Relaxed structures: Pm-3m TiTc(110) on F-43m InAs(110)

2 cells of TiTc(110) on 1 of InAs(110), with [1-10] along [1-10]; the film is strained by −1.4% and −1.4% in the plane and +1.8% along its normal. The learned potential PET-MAD placed the film on the substrate, for up to three pairs of terminations. DFT then relaxed up to 6 Å on each side of the interface, with the rest of the substrate held and the rest of the film rigid, and the same atoms of each slab alone.

The interface (11 As, 11 In, 12 Tc and 12 Ti atoms), relaxed in r2SCAN+rVV10:
46
Lattice="4.3047 0 0 0 6.0877 0 0 0 50.4" pbc="T T F"
As 2.158 1.722 7.661
In 0.003 0.433 8.394
In 2.162 3.034 9.973
As 0.009 4.554 10.095
In 0.003 0.021 12.247
As 2.156 1.553 12.188
In 2.152 3.044 14.364
As 0 4.566 14.364
In 0 0 16.517
As 2.152 1.522 16.517
In 2.152 3.044 18.669
As 0 4.566 18.669
In 0 0 20.821
As 2.152 1.522 20.821
In 2.152 3.044 22.974
As 0 4.566 22.974
In 0.018 0.028 25.09
As 2.171 1.523 25.132
As 4.26 4.57 27.192
In 2.099 2.989 27.317
In 0.663 5.404 29.533
As 1.382 2.267 29.804
Tc 1.189 0.745 31.731
Ti 3.372 2.276 31.698
Tc 1.177 3.803 31.719
Ti 3.271 5.312 31.94
Tc 3.325 0.774 33.95
Ti 1.177 2.282 33.959
Tc 3.321 3.787 33.953
Ti 1.162 5.325 34.029
Tc 1.179 0.762 36.187
Ti 3.334 2.282 36.176
Tc 1.177 3.805 36.185
Ti 3.326 5.327 36.194
Tc 3.332 0.761 38.39
Ti 1.179 2.283 38.382
Tc 3.332 3.804 38.39
Ti 1.179 5.326 38.382
Tc 1.179 0.759 40.6
Ti 3.33 2.282 40.572
Tc 1.179 3.802 40.6
Ti 3.33 5.326 40.572
Ti 1.179 2.276 42.711
Ti 1.179 5.32 42.711
Tc 3.329 0.756 42.762
Tc 3.329 3.8 42.762

The strained slab of Pm-3m TiTc(110) alone (12 Tc and 12 Ti atoms), relaxed in r2SCAN+rVV10:
24
Lattice="4.3047 0 0 0 6.0877 0 0 0 24" pbc="T T F"
Tc 1.172 0.766 6.495
Tc 1.172 3.81 6.495
Ti 3.325 2.287 6.565
Ti 3.324 5.331 6.564
Tc 3.324 0.767 8.674
Ti 1.172 2.289 8.703
Tc 3.324 3.811 8.674
Ti 1.172 5.333 8.703
Tc 1.172 0.767 10.893
Ti 3.324 2.289 10.912
Tc 1.172 3.811 10.893
Ti 3.324 5.333 10.911
Tc 3.325 0.768 13.111
Ti 1.171 2.29 13.102
Tc 3.325 3.812 13.111
Ti 1.171 5.333 13.102
Tc 1.171 0.766 15.321
Ti 3.323 2.289 15.293
Tc 1.171 3.809 15.321
Ti 3.323 5.333 15.293
Ti 1.171 2.283 17.431
Ti 1.171 5.327 17.431
Tc 3.322 0.763 17.482
Tc 3.322 3.807 17.482
